Relaxed structures: I4/mmm Nd2O2Te(101) on Fd-3m Ge(111)

2 cells of Nd2O2Te(101) on 4 of Ge(111), with [010] along [10-1]; the film is strained by +2.8% and −1.1% in the plane and −1.6% along its normal. The learned potential PET-MAD placed the film on the substrate, for up to three pairs of terminations. DFT then relaxed up to 6 Å on each side of the interface, with the rest of the substrate held and the rest of the film rigid, and the same atoms of each slab alone.

The interface (56 Ge, 4 H, 20 Nd, 20 O and 10 Te atoms), relaxed in r2SCAN+rVV10:
110
Lattice="4.0008 0 0 0 13.8592 0 0 0 56" pbc="T T F"
H 2.011 1.156 6.697
H 0.011 4.621 6.697
H 2.011 8.085 6.697
H 0.011 11.55 6.697
Ge 2.009 1.157 8.239
Ge 0.009 4.622 8.239
Ge 2.009 8.086 8.239
Ge 0.009 11.551 8.239
Ge 0.008 2.312 9.018
Ge 2.008 5.776 9.018
Ge 0.008 9.241 9.018
Ge 2.008 12.706 9.018
Ge 0.007 2.311 11.463
Ge 2.008 5.775 11.463
Ge 0.007 9.24 11.463
Ge 2.008 12.705 11.463
Ge 0.007 0 12.285
Ge 2.007 3.465 12.285
Ge 0.007 6.93 12.285
Ge 2.007 10.395 12.285
Ge 0 0 14.734
Ge 2 3.465 14.734
Ge 0 6.93 14.734
Ge 2 10.394 14.734
Ge 2 1.155 15.551
Ge 0 4.62 15.551
Ge 2 8.085 15.551
Ge 0 11.549 15.551
Ge 2 1.155 18.001
Ge 0 4.62 18.001
Ge 2 8.085 18.001
Ge 0 11.549 18.001
Ge 0 2.31 18.817
Ge 2 5.775 18.817
Ge 0 9.239 18.817
Ge 2 12.704 18.817
Ge 0 2.31 21.267
Ge 2 5.775 21.267
Ge 0 9.239 21.267
Ge 2 12.704 21.267
Ge 0 0 22.084
Ge 2 3.465 22.084
Ge 0 6.93 22.084
Ge 2 10.394 22.084
Ge 2.029 3.418 24.544
Ge 1.999 10.352 24.548
Ge 0.014 6.917 24.56
Ge 0.009 13.842 24.555
Ge 0.036 4.596 25.329
Ge 3.995 11.523 25.338
Ge 2.011 1.119 25.397
Ge 2.015 8.05 25.41
Ge 0.002 4.478 27.809
Ge 0.078 11.448 27.809
Ge 1.989 1.168 27.871
Ge 2.065 8.133 27.903
Ge 2.021 5.759 28.398
Ge 2.063 12.684 28.461
Ge 3.975 2.199 28.849
Ge 0.08 9.186 28.866
Nd 0.921 4.068 31.217
Nd 2.835 11 31.213
O 2.919 5.146 31.34
O 0.831 12.059 31.379
Te 2.888 1.643 32.463
Te 0.867 8.554 32.48
O 0.902 4.819 33.347
O 2.857 11.747 33.35
Nd 2.904 5.966 33.54
Nd 0.855 12.898 33.539
Nd 0.89 3.116 34.954
Nd 2.877 10.052 34.954
O 2.893 4.31 35.254
O 0.874 11.237 35.256
Te 2.885 0.48 36.224
Te 0.884 7.41 36.224
O 0.885 3.635 37.184
O 2.885 10.565 37.184
Nd 2.884 4.864 37.501
Nd 0.883 11.794 37.501
Nd 0.885 1.782 38.744
Nd 2.885 8.712 38.744
O 2.884 3.009 39.065
O 0.884 9.938 39.065
Te 0.884 6.162 40.02
Te 2.885 13.092 40.02
O 0.885 2.388 40.98
O 2.885 9.317 40.98
Nd 2.884 3.617 41.296
Nd 0.883 10.546 41.296
Nd 0.885 0.535 42.54
Nd 2.885 7.464 42.54
O 2.884 1.761 42.861
O 0.884 8.691 42.861
Te 0.884 4.915 43.816
Te 2.885 11.844 43.816
O 0.886 1.109 44.838
O 2.886 8.039 44.838
Nd 2.884 2.335 45.117
Nd 0.883 9.265 45.117
Nd 2.887 6.305 46.52
Nd 0.887 13.235 46.52
O 2.887 0.587 46.783
O 0.887 7.516 46.783
Te 0.885 3.784 47.776
Te 2.885 10.713 47.776
O 0.888 0.289 48.768
O 2.889 7.218 48.768
Nd 2.887 1.344 48.884
Nd 0.887 8.274 48.884

The strained slab of I4/mmm Nd2O2Te(101) alone (20 Nd, 20 O and 10 Te atoms), relaxed in r2SCAN+rVV10:
50
Lattice="4.0008 0 0 0 13.8592 0 0 0 32" pbc="T T F"
Nd 0.935 3.885 7.288
O 2.936 4.948 7.308
Nd 2.936 10.815 7.288
O 0.935 11.877 7.308
Te 2.936 1.513 8.376
Te 0.936 8.443 8.376
O 0.935 4.703 9.322
O 2.936 11.633 9.321
Nd 2.936 5.861 9.513
Nd 0.935 12.791 9.513
Nd 0.935 2.978 10.951
Nd 2.936 9.908 10.951
O 2.936 4.187 11.214
O 0.935 11.117 11.214
Te 2.936 0.356 12.203
Te 0.935 7.285 12.203
O 0.936 3.51 13.163
O 2.936 10.44 13.163
Nd 2.935 4.74 13.48
Nd 0.935 11.669 13.48
Nd 0.936 1.658 14.723
Nd 2.936 8.587 14.723
O 2.935 2.884 15.044
O 0.935 9.814 15.044
Te 0.935 6.038 15.999
Te 2.936 12.967 15.999
O 0.936 2.263 16.959
O 2.936 9.192 16.959
Nd 2.935 3.492 17.276
Nd 0.935 10.422 17.276
Nd 0.936 0.41 18.519
Nd 2.936 7.34 18.519
O 2.935 1.637 18.84
O 0.935 8.566 18.84
Te 0.935 4.79 19.795
Te 2.936 11.72 19.795
O 0.937 0.985 20.817
O 2.938 7.914 20.817
Nd 2.935 2.21 21.097
Nd 0.934 9.14 21.097
Nd 2.938 6.18 22.5
Nd 0.938 13.11 22.5
O 2.938 0.462 22.763
O 0.938 7.391 22.763
Te 0.936 3.659 23.755
Te 2.937 10.589 23.755
O 0.939 0.164 24.747
O 2.94 7.094 24.747
Nd 2.938 1.219 24.863
Nd 0.938 8.149 24.863
